Relaxed point defects in Nd2NI3 (C2/m)

Each is one defect in a periodic cell, named by the atoms that it adds and removes. Nearby atoms may have rearranged, and its site needn't be the most stable one. Unless it was free, the lattice is the bulk crystal's, which may come from another functional.

I in place of one Nd atom (I25N8Nd15, charge +3, atomic moments summing to 0.7 μB), loosely relaxed in r2SCAN+rVV10:
48
Lattice="-9.3302 -6.163 -0.3165 2.6596 -6.163 10.3257 -6.6706 4.1087 10.0092" pbc="T T T"
Nd -3.967 -1.937 1.965
I -0.738 -2.153 2.352
N -3.646 -3.942 3.419
N -3.71 -0.053 3.375
I -6.726 -6.193 3.568
I -6.709 -2.242 3.607
Nd -1.661 -0.045 4.544
Nd -1.525 -4.174 4.725
Nd -5.115 -0.085 5.301
Nd -5.033 -4.213 5.52
I -9.174 -8.2 5.928
I -9.305 -4.16 6.044
N -3.068 -0.082 6.433
N -2.961 -4.1 6.519
Nd -12.192 -4.213 7.417
I -6.075 1.984 7.541
I -6.026 -2.143 7.612
I -5.997 -6.175 7.8
Nd -2.754 -2.051 7.807
Nd -2.664 -6.179 7.902
I -9.497 -8.413 9.571
I -9.658 -0.044 9.747
I -13.068 -2.225 9.825
I -0.186 -6.205 9.997
I -10.146 -3.932 10.078
I -3.747 -8.248 10.175
I -3.713 -4.176 10.211
I -3.914 -0.168 10.155
Nd -10.73 -6.76 11.786
I -7.3 -2.02 12.23
I -7.344 -10.32 12.319
I -7.728 -5.983 12.377
Nd -1.285 -4.28 12.387
I -10.372 -1.602 12.72
N -10.401 -8.404 13.349
I -13.149 -5.958 13.623
I -4.182 -4.181 13.874
N -10.037 -2.503 14.4
Nd -8.344 -8.285 14.554
Nd -8.09 -3.971 14.818
Nd -11.765 -8.287 15.317
Nd -11.671 -3.98 15.627
I -6.537 -6.278 16.311
N -9.731 -8.312 16.426
I -6.407 -1.998 16.394
N -9.592 -4.226 16.554
I -12.625 -6.222 17.676
Nd -9.371 -6.289 17.83

I in place of one Nd atom (I25N8Nd15, charge -1, atomic moments summing to 0.7 μB), relaxed in r2SCAN+rVV10:
48
Lattice="-9.3302 -6.163 -0.3165 2.6596 -6.163 10.3257 -6.6706 4.1087 10.0092" pbc="T T T"
Nd -3.94 -2.031 2.058
I -0.682 -2.076 2.318
N -3.644 0.016 3.432
N -3.656 -3.875 3.522
I -6.779 -2.073 3.638
I -7.056 -6.172 3.694
Nd -1.613 -4.138 4.592
Nd -1.603 -0.013 4.582
Nd -5.061 -4.136 5.382
Nd -5.006 -0.032 5.352
I -9.273 -4.076 6.005
I 0.082 -2.101 6.326
N -3.013 -4.123 6.516
N -2.989 -0.023 6.499
Nd -12.081 -4.081 7.559
I -6.013 -2.083 7.615
I -5.998 2.016 7.586
I -6.013 -6.16 7.668
Nd -2.746 -6.172 7.826
Nd -2.755 -2.058 7.822
I -9.61 -8.244 9.722
I -9.661 -4.137 9.736
I -9.648 0.02 9.724
I -13.149 -2.049 9.838
I -0.265 -6.128 10.034
I -3.779 -8.183 10.21
I -3.732 -4.115 10.226
I -3.787 -0.037 10.205
Nd -10.629 -6.193 12.062
I -7.36 -10.255 12.325
I -7.361 -6.144 12.311
I -7.03 -2.067 12.289
Nd -1.261 -4.116 12.446
I -10.377 -2.083 13.155
N -10.35 -8.226 13.433
N -10.329 -4.328 13.524
I -4.085 -4.137 13.965
I -4.108 0.017 13.966
Nd -8.318 -8.196 14.578
Nd -8.273 -4.102 14.62
Nd -11.708 -8.212 15.363
Nd -11.724 -4.092 15.421
I -6.582 -6.157 16.311
I -6.554 -2.069 16.359
N -9.684 -8.213 16.493
N -9.674 -4.117 16.531
I -12.688 -6.153 17.622
Nd -9.414 -6.189 17.887

I in place of one Nd atom (I25N8Nd15, charge -3, atomic moments summing to 0.8 μB), loosely relaxed in r2SCAN+rVV10:
48
Lattice="-9.3302 -6.163 -0.3165 2.6596 -6.163 10.3257 -6.6706 4.1087 10.0092" pbc="T T T"
Nd -3.898 -1.823 2.132
I -0.641 -2.064 2.152
N -3.596 0.198 3.335
I -6.891 -2.067 3.518
I -7.219 -6.147 3.801
N -3.524 -2.63 4.246
Nd -1.582 -0.073 4.521
Nd -1.71 -4.013 4.561
Nd -4.908 -0.165 5.222
Nd -5.031 -4.024 5.341
I -9.347 -4.017 6.001
I 0.076 -2.166 6.344
N -2.957 -0.027 6.451
N -3.014 -4.251 6.565
I -5.998 1.976 7.442
Nd -12.123 -4.132 7.492
I -6.005 -6.184 7.643
I -6.041 -2.1 7.606
Nd -2.775 -2.096 7.711
Nd -2.731 -6.174 7.803
I -9.618 -8.188 9.667
I -9.76 -4.178 9.797
I -13.217 -2.068 9.759
I -9.761 0.051 9.752
I -0.213 -6.076 9.959
I -3.767 -0.118 10.141
I -3.78 -8.202 10.164
I -3.739 -4.135 10.173
Nd -10.572 -6.334 12.203
I -7.304 -6.124 12.184
I -7.363 -10.199 12.313
Nd -1.269 -4.095 12.346
I -6.918 -2.061 12.357
I -10.4 -2.109 13.286
N -10.366 -8.347 13.353
I -4.138 0.106 13.829
I -4.061 -4.16 13.949
N -10.083 -5.618 14.457
Nd -8.385 -8.086 14.559
Nd -8.208 -4.159 14.56
Nd -11.69 -8.127 15.284
Nd -11.75 -4.158 15.381
I -6.558 -6.143 16.336
I -6.559 -2.066 16.298
N -9.719 -8.262 16.468
N -9.665 -4.078 16.496
I -12.745 -6.143 17.602
Nd -9.457 -6.242 17.787

Nd in place of one N atom (I24N7Nd17, charge +2, atomic moments summing to 0.8 μB), relaxed in r2SCAN+rVV10:
48
Lattice="-9.3302 -6.163 -0.3165 2.6596 -6.163 10.3257 -6.6706 4.1087 10.0092" pbc="T T T"
Nd -4.043 -2.095 2.179
I -0.768 -2.091 2.308
N -3.805 -4.168 3.465
N -3.75 0.001 3.503
I -6.891 -2.031 3.644
I -6.872 -6.184 3.675
Nd -1.685 -0.029 4.465
Nd -1.78 -4.154 4.563
Nd -5.199 0 5.301
Nd -5.142 -4.109 5.366
I -9.229 -4.039 5.911
I 0.089 -2.158 6.225
N -3.116 -4.35 6.519
Nd -12.117 -3.655 7.466
I -6.147 -6.186 7.744
I -5.926 -1.994 7.703
I -5.907 2.029 7.657
Nd -2.804 -2.505 7.81
Nd -2.746 -6.295 7.881
Nd -9.327 -6.179 8.136
I -9.427 -8.693 9.703
I -9.401 -3.651 9.698
I -9.72 0.08 9.789
I -3.133 0.011 9.936
I -13.143 -2.036 9.961
I -0.362 -6.257 10.144
I -3.891 -8.224 10.269
I -3.79 -4.138 10.292
Nd -10.579 -6.114 12.201
I -7.383 -6.127 12.245
Nd -10.701 -2.02 12.19
I -7.362 -10.309 12.353
I -7.395 -2.021 12.361
Nd -1.345 -4.145 12.561
N -10.395 -8.142 13.422
N -10.375 -4.112 13.461
I -4.149 0.016 13.821
I -4.22 -4.108 13.978
Nd -8.391 -8.173 14.536
Nd -8.324 -4.085 14.614
Nd -11.774 -8.188 15.327
Nd -11.764 -4.119 15.348
I -6.609 -6.144 16.339
I -6.604 -2.03 16.373
N -9.726 -7.997 16.474
N -9.742 -4.078 16.52
I -12.744 -6.159 17.611
Nd -9.488 -6.034 17.859

Nd in place of one N atom (I24N7Nd17, charge +4, atomic moments summing to 0.7 μB), loosely relaxed in r2SCAN+rVV10:
48
Lattice="-9.3302 -6.163 -0.3165 2.6596 -6.163 10.3257 -6.6706 4.1087 10.0092" pbc="T T T"
Nd -4.083 -2.133 2.143
I -0.762 -2.112 2.273
N -3.775 -4.142 3.463
I -6.98 -2.154 3.606
N -3.822 0.058 3.585
I -6.875 -6.186 3.719
Nd -1.705 -0.091 4.348
Nd -1.732 -4.153 4.562
Nd -5.419 -0.058 5.221
Nd -5.108 -4.125 5.356
I -9.432 -4.19 5.962
I -0.003 -2.026 6.301
N -3.073 -4.338 6.516
Nd -12.15 -3.543 7.625
I -5.867 2.002 7.611
I -5.931 -2.018 7.688
I -5.995 -6.176 7.764
Nd -2.655 -6.314 7.87
Nd -2.828 -2.563 7.874
Nd -8.97 -6.188 8.388
I -9.453 -8.811 9.636
I -9.417 -3.547 9.643
I -9.718 0.102 9.771
I -3.043 0.01 9.876
I -13.188 -1.943 10.022
I -0.339 -6.283 10.182
I -3.872 -8.213 10.261
I -3.82 -4.192 10.302
I -7.431 -6.148 12.115
Nd -10.623 -6.121 12.237
Nd -10.686 -2.015 12.194
I -7.383 -1.997 12.332
I -7.406 -10.302 12.352
Nd -1.406 -4.125 12.527
N -10.409 -8.182 13.447
N -10.349 -4.125 13.455
I -4.176 0.055 13.828
I -4.273 -4.049 13.935
Nd -8.377 -8.145 14.533
Nd -8.282 -4.065 14.582
Nd -11.827 -8.153 15.347
Nd -11.719 -4.1 15.34
I -6.58 -6.16 16.312
I -6.546 -2.007 16.371
N -9.733 -8.028 16.48
N -9.683 -4.077 16.497
I -12.726 -6.119 17.605
Nd -9.471 -6.001 17.847

Nd in place of one N atom (I24N7Nd17, charge +6), loosely relaxed in r2SCAN+rVV10:
48
Lattice="-9.3302 -6.163 -0.3165 2.6596 -6.163 10.3257 -6.6706 4.1087 10.0092" pbc="T T T"
Nd -4.1 -2.186 2.09
I -0.739 -2.196 2.217
N -3.767 -4.126 3.482
I -6.99 -2.223 3.564
N -3.799 0.074 3.707
I -6.887 -6.207 3.762
Nd -1.577 -0.037 4.12
Nd -1.701 -4.189 4.572
Nd -5.617 0.011 5.102
Nd -5.126 -4.152 5.37
I -9.545 -4.256 5.993
I -0.199 -1.94 6.313
N -3.079 -4.375 6.527
I -5.796 -1.951 7.601
I -5.782 1.974 7.588
I -5.998 -6.192 7.766
Nd -12.129 -3.371 7.753
Nd -2.635 -6.368 7.869
Nd -2.806 -2.769 8.069
Nd -8.921 -6.183 8.489
I -9.417 -8.858 9.638
I -9.365 -3.515 9.648
I -2.924 0.012 9.697
I -9.713 0.085 9.755
I -13.244 -1.858 10.11
I -0.33 -6.274 10.221
I -3.891 -8.22 10.25
I -3.878 -4.337 10.387
I -7.451 -6.157 12.078
Nd -10.659 -6.119 12.232
Nd -10.691 -2.015 12.203
I -7.347 -10.206 12.276
I -7.401 -2.009 12.352
Nd -1.406 -4.096 12.554
N -10.356 -4.137 13.446
N -10.407 -8.17 13.453
I -4.191 0.058 13.828
I -4.317 -3.934 13.899
Nd -8.373 -8.131 14.541
Nd -8.272 -4.095 14.558
Nd -11.737 -4.128 15.339
Nd -11.823 -8.134 15.375
I -6.547 -6.159 16.298
I -6.547 -2.019 16.387
N -9.726 -7.968 16.492
N -9.682 -4.076 16.474
I -12.746 -6.108 17.612
Nd -9.468 -5.957 17.849

Nd in place of one N atom (I24N7Nd17, charge +3, atomic moments summing to 1.2 μB), loosely relaxed in r2SCAN+rVV10:
48
Lattice="-9.3302 -6.163 -0.3165 2.6596 -6.163 10.3257 -6.6706 4.1087 10.0092" pbc="T T T"
Nd -4.074 -2.108 2.163
I -0.777 -2.071 2.32
N -3.78 -4.163 3.479
N -3.843 0.001 3.498
I -6.955 -2.123 3.632
I -6.856 -6.189 3.71
Nd -1.768 -0.032 4.424
Nd -1.746 -4.135 4.568
Nd -5.356 -0.014 5.242
Nd -5.114 -4.117 5.365
I -9.33 -4.179 5.962
I 0.013 -2.016 6.283
N -3.081 -4.357 6.527
Nd -12.143 -3.598 7.518
I -5.912 2.018 7.641
I -5.919 -1.996 7.694
I -6.026 -6.181 7.767
Nd -2.672 -6.312 7.876
Nd -2.809 -2.555 7.854
Nd -9.019 -6.176 8.362
I -9.445 -8.806 9.625
I -9.425 -3.548 9.633
I -9.705 0.102 9.776
I -3.04 0.011 9.875
I -13.163 -1.989 9.987
I -0.339 -6.277 10.162
I -3.88 -8.219 10.268
I -3.806 -4.178 10.303
I -7.426 -6.159 12.12
Nd -10.618 -6.11 12.229
Nd -10.686 -2.005 12.195
I -7.395 -2.003 12.347
I -7.399 -10.323 12.353
Nd -1.386 -4.141 12.547
N -10.418 -8.14 13.436
N -10.353 -4.116 13.457
I -4.178 0.05 13.836
I -4.269 -4.062 13.944
Nd -8.407 -8.189 14.535
Nd -8.288 -4.093 14.587
Nd -11.802 -8.169 15.338
Nd -11.725 -4.115 15.348
I -6.591 -6.177 16.309
I -6.564 -2.013 16.356
N -9.735 -7.989 16.48
N -9.69 -4.077 16.504
I -12.733 -6.132 17.611
Nd -9.468 -6.016 17.855

Nd in place of one N atom (I24N7Nd17, charge +5, atomic moments summing to 0.3 μB), loosely relaxed in r2SCAN+rVV10:
48
Lattice="-9.3302 -6.163 -0.3165 2.6596 -6.163 10.3257 -6.6706 4.1087 10.0092" pbc="T T T"
Nd -4.104 -2.14 2.089
I -0.749 -2.126 2.27
N -3.758 -4.111 3.463
I -6.978 -2.179 3.596
N -3.833 0.045 3.586
I -6.862 -6.182 3.747
Nd -1.693 -0.084 4.284
Nd -1.698 -4.165 4.56
Nd -5.463 -0.047 5.197
Nd -5.108 -4.127 5.358
I -9.507 -4.248 6.01
I -0.038 -1.993 6.327
N -3.064 -4.355 6.504
I -5.845 1.983 7.616
I -5.967 -6.181 7.75
Nd -12.158 -3.46 7.688
I -5.93 -2.026 7.662
Nd -2.63 -6.319 7.866
Nd -2.821 -2.611 7.904
Nd -8.897 -6.188 8.505
I -9.443 -8.854 9.629
I -9.408 -3.511 9.645
I -2.96 0.012 9.787
I -9.711 0.095 9.756
I -13.219 -1.896 10.075
I -3.892 -8.204 10.238
I -0.319 -6.271 10.181
I -3.837 -4.218 10.313
I -7.456 -6.157 12.056
Nd -10.656 -6.125 12.244
Nd -10.683 -1.998 12.206
I -7.396 -10.282 12.355
I -7.391 -2.002 12.35
Nd -1.422 -4.123 12.526
N -10.42 -8.177 13.455
N -10.35 -4.136 13.454
I -4.185 0.057 13.824
I -4.287 -4.031 13.924
Nd -8.388 -8.151 14.538
Nd -8.271 -4.084 14.568
Nd -11.725 -4.113 15.344
Nd -11.842 -8.159 15.365
I -6.58 -6.171 16.293
I -6.534 -2.018 16.369
N -9.743 -7.998 16.485
N -9.675 -4.067 16.486
I -12.734 -6.113 17.609
Nd -9.468 -5.976 17.846

Nd in place of one I atom (I23N8Nd17, charge +2, atomic moments summing to 0.8 μB), relaxed in r2SCAN+rVV10:
48
Lattice="-9.3302 -6.163 -0.3165 2.6596 -6.163 10.3257 -6.6706 4.1087 10.0092" pbc="T T T"
Nd -3.989 -2.105 2.116
I -0.554 -1.923 2.29
Nd -7.887 -5.993 3.417
N -3.953 -0.069 3.443
N -3.508 -4.115 3.476
I -6.834 -2.503 3.549
Nd -1.475 -4.021 4.61
Nd -2.017 -0.002 4.617
Nd -4.822 -4.143 5.415
Nd -5.325 -0.075 5.391
I -9.078 -7.96 5.872
I -9.229 -4.233 5.893
N -2.841 -4.074 6.547
N -3.242 0.003 6.531
Nd -12.243 -4.181 7.493
I -5.913 -6.161 7.558
I -6.033 -2.176 7.645
I -6.073 2.086 7.695
Nd -2.589 -6.149 7.874
Nd -2.806 -2.044 7.874
I -9.715 -4.056 9.64
I -9.638 -8.272 9.693
I -9.589 0.011 9.739
I -0.258 -6.172 10.131
I -3.719 -8.195 10.185
I -3.797 -4.14 10.199
I -3.778 -0.001 10.262
I -13.172 -1.989 10.655
Nd -10.55 -6.144 12.119
Nd -10.318 -2.048 12.194
I -7.383 -10.322 12.276
I -7.343 -6.241 12.306
I -7.174 -1.995 12.331
Nd -1.449 -4.107 12.448
N -10.415 -8.215 13.447
N -10.166 -4.077 13.474
I -13.385 -5.937 13.653
I -4.228 -4.075 13.968
Nd -8.401 -8.279 14.607
Nd -8.092 -4.121 14.582
Nd -11.769 -8.191 15.402
Nd -11.487 -4.068 15.404
I -6.503 -6.309 16.302
I -6.457 -1.984 16.368
N -9.49 -4.137 16.531
N -9.722 -8.24 16.555
I -12.568 -6.118 17.675
Nd -9.346 -6.116 17.828

Nd in place of one I atom (I23N8Nd17, charge +4), loosely relaxed in r2SCAN+rVV10:
48
Lattice="-9.3302 -6.163 -0.3165 2.6596 -6.163 10.3257 -6.6706 4.1087 10.0092" pbc="T T T"
Nd -3.768 -2.015 2.28
I -0.415 -2.02 2.278
I -6.656 -1.967 3.403
N -3.51 -3.969 3.534
N -3.515 0.058 3.491
I -6.661 -6.052 3.652
Nd -1.506 -4.038 4.707
Nd -1.515 0.1 4.673
Nd -4.944 0.051 5.331
Nd -4.993 -3.996 5.379
I -9.18 -8.106 6.042
I -9.136 -3.978 5.975
N -2.927 0.136 6.541
N -2.948 -4.064 6.555
Nd -11.951 -4.066 7.534
I -5.948 -6.089 7.649
I -5.935 -1.965 7.598
I -6.034 2.079 7.731
I -6.035 -10.105 7.81
Nd -2.785 -6.011 7.78
Nd -2.71 -1.961 7.9
I -9.579 -8.177 9.767
I -9.556 -3.962 9.758
I -9.74 0.204 9.779
Nd -6.693 -12.278 9.971
I -12.953 -1.871 9.963
I -0.437 -6.147 10.081
I -3.711 -4.144 10.273
I -3.685 0.112 10.261
Nd -10.523 -6.049 12.133
I -7.202 -10.164 12.233
Nd -10.428 -1.978 12.218
I -7.313 -6.08 12.351
I -7.24 -1.952 12.396
Nd -1.276 -3.984 12.502
N -10.293 -8.184 13.488
N -10.252 -3.997 13.487
I -13.359 -6.092 13.714
I -4.057 -4.055 14.043
Nd -8.25 -8.123 14.626
Nd -8.206 -4.05 14.633
Nd -11.668 -8.14 15.358
Nd -11.648 -4.024 15.362
I -6.495 -6.12 16.351
I -6.519 -2.012 16.425
N -9.644 -8.115 16.53
N -9.646 -4.093 16.558
Nd -9.318 -6.125 17.756

Nd in place of one I atom (I23N8Nd17, charge +3, atomic moments summing to 0.4 μB), relaxed in r2SCAN+rVV10:
48
Lattice="-9.3302 -6.163 -0.3165 2.6596 -6.163 10.3257 -6.6706 4.1087 10.0092" pbc="T T T"
Nd -3.998 -2.104 2.079
I -0.547 -1.919 2.34
N -3.941 -0.074 3.443
N -3.464 -4.082 3.458
I -6.831 -2.518 3.549
Nd -7.829 -6.031 3.621
Nd -1.417 -4.068 4.586
Nd -2.012 -0.016 4.599
Nd -4.773 -4.113 5.39
Nd -5.344 -0.073 5.386
I -9.186 -8.005 5.941
I -9.308 -4.208 5.923
N -2.814 -4.07 6.534
N -3.247 0.009 6.518
I -6.046 -6.157 7.363
Nd -12.271 -4.183 7.508
I -6.029 -2.178 7.623
I -6.085 2.087 7.678
Nd -2.557 -6.151 7.868
Nd -2.814 -2.043 7.897
I -9.748 -4.045 9.644
I -9.647 -8.273 9.722
I -9.58 0.016 9.736
I -0.241 -6.163 10.133
I -3.736 -8.184 10.157
I -3.83 -4.175 10.161
I -3.804 -0.005 10.267
I -13.222 -1.985 10.804
Nd -10.551 -6.143 12.106
Nd -10.306 -2.046 12.171
I -7.39 -10.336 12.348
I -7.337 -6.237 12.288
I -7.16 -2.005 12.302
Nd -1.461 -4.099 12.416
N -10.42 -8.225 13.444
N -10.131 -4.067 13.468
I -13.4 -5.868 13.651
I -4.219 -4.068 13.947
Nd -8.394 -8.229 14.594
Nd -8.044 -4.125 14.564
Nd -11.782 -8.177 15.402
Nd -11.427 -4.101 15.394
I -6.483 -6.311 16.3
I -6.434 -2 16.375
N -9.729 -8.256 16.541
N -9.453 -4.14 16.532
I -12.554 -6.113 17.678
Nd -9.328 -6.122 17.83
